Relaxed surfaces of Bi2Ca4O9 (P-3c1)

Miller indices refer to the conventional cell with roughly a = 5.7 Å, c = 15.6 Å. A slab's termination, or an adsorbate's site, needn't be the most stable one. Unless it was free, the lattice is the bulk crystal's, which may come from another functional.

A (0001) slab (4 Bi, 8 Ca and 18 O atoms), relaxed in r2SCAN:
30
Lattice="5.7531 0 0 -2.8766 4.9824 0 0 0 29.4541" pbc="T T F"
Ca 0 3.322 7.811
O 3.957 0.096 8.457
O 0.981 1.508 8.457
O 3.692 3.379 8.457
Bi 0 0 9.426
Ca 2.877 1.661 9.817
O 1.569 0.054 10.956
O 4.922 1.332 10.956
O 2.139 3.597 10.956
Ca 0 3.322 11.835
Bi 0 0 12.553
O 0.737 1.716 13.421
O -1.759 3.486 13.421
O 1.022 4.763 13.421
Ca 2.877 1.661 14.346
Ca 0 3.322 15.108
O 1.855 0.22 16.033
O 4.636 1.496 16.033
O 2.14 3.266 16.033
Bi 0 0 16.901
Ca 2.877 1.661 17.619
O 0.738 1.385 18.498
O -2.046 3.651 18.498
O 1.308 4.929 18.498
Ca 0 3.322 19.637
Bi 0 0 20.028
O -0.815 1.603 20.997
O 1.896 3.475 20.997
O -1.08 4.887 20.997
Ca 2.877 1.661 21.644

A (10-12) slab (12 Bi, 24 Ca and 54 O atoms), relaxed in r2SCAN:
90
Lattice="5.7531 0 0 0 18.1083 0 0 0 28.5778" pbc="T T F"
O 4.625 7.931 7.697
O 4.005 16.985 7.697
Ca 5.736 0.18 8.201
Ca 2.894 9.234 8.201
O 1.85 7.359 8.8
O 1.027 16.413 8.8
O 1.981 1.055 9.024
O 0.895 10.109 9.024
Bi 0.016 8.084 9.319
Bi 2.86 17.138 9.319
Ca 3.004 5.715 9.738
Ca 5.626 14.769 9.738
O 3.653 3.528 10.041
O 4.976 12.582 10.041
O 4.483 0.47 10.053
O 4.146 9.524 10.053
O 5.077 6.328 10.278
O 3.552 15.382 10.278
Bi 2.913 1.785 10.843
Bi 5.717 10.839 10.843
Ca 5.673 4.131 10.93
Ca 2.956 13.185 10.93
O 0.662 8.739 11.306
O 2.214 17.793 11.306
O 1.105 2.369 11.678
O 1.799 5.486 11.693
O 1.771 11.423 11.678
O 1.077 14.54 11.693
Ca 0.044 0.284 11.935
Ca 2.833 9.338 11.935
Ca 5.751 6.927 12.465
Ca 2.879 15.981 12.465
O 4.039 1.746 12.625
O 4.59 10.8 12.625
O 4.779 4.778 12.933
O 3.85 13.832 12.933
O 3.616 7.46 13.136
O 5.014 16.514 13.136
Bi 2.872 5.391 13.456
Bi 0.005 14.445 13.456
Ca 5.745 2.906 13.958
Ca 2.885 11.96 13.958
O 0.769 0.668 14.178
O 2.107 9.722 14.178
O 1.331 6.727 14.289
O 1.546 15.781 14.289
O 2.107 3.732 14.399
O 0.769 12.786 14.399
Ca 2.885 1.494 14.62
Ca 5.745 10.548 14.62
Bi 2.872 8.062 15.122
Bi 0.005 17.117 15.122
O 3.616 5.994 15.442
O 5.014 15.048 15.442
O 4.779 8.676 15.645
O 3.85 17.73 15.645
O 4.59 2.654 15.953
O 4.039 11.708 15.953
Ca 5.751 6.527 16.113
Ca 2.879 15.581 16.113
Ca 2.833 4.116 16.643
Ca 0.044 13.17 16.643
O 1.771 2.031 16.9
O 1.799 7.968 16.884
O 1.105 11.085 16.9
O 1.077 17.022 16.884
O 0.662 4.714 17.272
O 2.214 13.769 17.272
Ca 2.956 0.269 17.648
Ca 5.673 9.323 17.648
Bi 5.717 2.615 17.735
Bi 2.913 11.669 17.735
O 5.077 7.126 18.3
O 3.552 16.18 18.3
O 4.976 0.872 18.537
O 4.146 3.93 18.525
O 3.653 9.926 18.537
O 4.483 12.984 18.525
Ca 3.004 7.739 18.84
Ca 5.626 16.793 18.84
Bi 0.016 5.37 19.259
Bi 2.86 14.424 19.259
O 0.895 3.344 19.554
O 1.981 12.399 19.554
O 1.85 6.095 19.778
O 1.027 15.149 19.778
Ca 2.894 4.219 20.377
Ca 5.736 13.274 20.377
O 4.625 5.523 20.881
O 4.005 14.577 20.881

A (10-14) slab (16 Bi, 32 Ca and 72 O atoms), relaxed in r2SCAN:
120
Lattice="5.7531 0 0 0 25.016 0 0 0 27.0656" pbc="T T F"
O 3.829 15.291 7.74
O 1.337 1.99 7.817
O 3.824 7.777 7.929
O 4.531 1.649 8.297
O 5.25 18.499 8.267
O 0.877 21.889 8.252
O 0.575 5.921 8.371
Ca 5.708 3.711 8.596
O 5.419 9.88 8.58
O 0.977 14.015 8.583
Ca 0.15 0.035 8.74
Ca 5.72 16.074 8.653
Bi 5.618 7.805 8.893
Ca 5.737 12.011 8.98
Ca 2.745 6.203 9.147
Ca 3.142 9.772 9.129
Bi 5.739 20.299 9.055
Bi 2.778 1.952 9.207
Bi 2.855 14.418 9.245
Ca 3.039 18.415 9.214
Ca 2.801 22.733 9.371
O 3.556 12.463 9.477
O 3.811 20.673 9.543
O 2.229 24.913 9.548
O 3.558 4.011 9.567
O 1.696 8.18 9.819
O 2.003 16.496 9.772
O 1.241 2.936 10.438
O 1.273 19.538 10.413
O 4.463 15.449 10.526
O 4.782 23.655 10.476
O 4.554 7.199 10.564
O 1.019 11.272 10.818
O 3.606 1.842 11.233
O 2.055 5.757 11.445
O 2.175 14.319 11.379
O 3.706 18.244 11.382
O 1.918 22.532 11.412
O 3.872 10.063 11.498
Bi 2.84 3.896 11.692
Ca 2.863 12.149 11.789
Bi 2.902 16.342 11.761
Ca 2.927 24.754 11.793
Ca 2.835 7.972 11.91
Ca 2.919 20.486 11.904
Ca 5.725 2.153 12.158
Ca 0.021 14.57 12.237
Bi 0.041 22.991 12.187
Ca 5.714 6.288 12.265
Ca 0.05 18.716 12.281
Bi 5.713 10.455 12.35
O 5.091 21.051 12.447
O 4.69 4.22 12.55
O 0.791 25.006 12.602
O 0.766 8.618 12.749
O 1.079 16.685 12.684
O 4.908 12.496 12.835
O 1.765 3.174 13.3
O 4.013 15.73 13.391
O 4.232 23.859 13.43
O 1.521 11.496 13.635
O 1.741 19.624 13.674
O 3.988 7.164 13.765
O 0.845 22.859 14.231
O 4.987 1.721 14.317
O 4.674 18.67 14.382
O 1.063 6.119 14.515
O 4.962 10.349 14.464
O 0.663 14.303 14.618
Bi 0.04 24.899 14.715
Ca 0.039 4.051 14.8
Ca 5.703 16.639 14.785
Ca 5.732 20.785 14.829
Ca 0.028 8.186 14.908
Bi 5.712 12.364 14.879
Ca 2.918 2.367 15.156
Ca 2.834 14.868 15.161
Ca 2.826 10.601 15.273
Bi 2.851 19.012 15.304
Ca 2.89 23.205 15.277
Bi 2.913 6.442 15.374
O 1.881 0.276 15.568
O 3.698 4.582 15.621
O 3.835 12.823 15.654
O 2.047 17.111 15.683
O 3.578 21.035 15.687
O 2.148 8.496 15.833
O 4.734 24.083 16.248
O 1.199 3.139 16.502
O 1.29 19.906 16.54
O 4.512 7.403 16.627
O 0.971 11.7 16.589
O 4.48 15.817 16.653
O 4.057 2.159 17.246
O 3.75 18.859 17.294
O 2.195 6.328 17.499
O 3.524 10.442 17.517
O 1.943 14.682 17.523
O 2.198 22.892 17.589
Ca 2.953 12.622 17.695
Bi 2.898 20.936 17.821
Ca 2.611 0.567 17.937
Ca 3.008 4.135 17.918
Bi 2.975 8.387 17.859
Ca 2.714 16.94 17.852
Bi 0.014 15.055 18.011
Ca 0.016 23.344 18.085
Bi 0.135 2.534 18.173
Ca 5.604 10.304 18.325
Ca 0.033 19.28 18.413
O 0.334 0.459 18.486
Ca 0.046 6.628 18.47
O 4.776 21.339 18.482
O 5.178 4.418 18.695
O 1.223 8.69 18.769
O 4.876 13.465 18.814
O 0.503 16.856 18.798
O 1.929 2.562 19.137
O 4.416 8.349 19.249
O 1.924 20.063 19.326
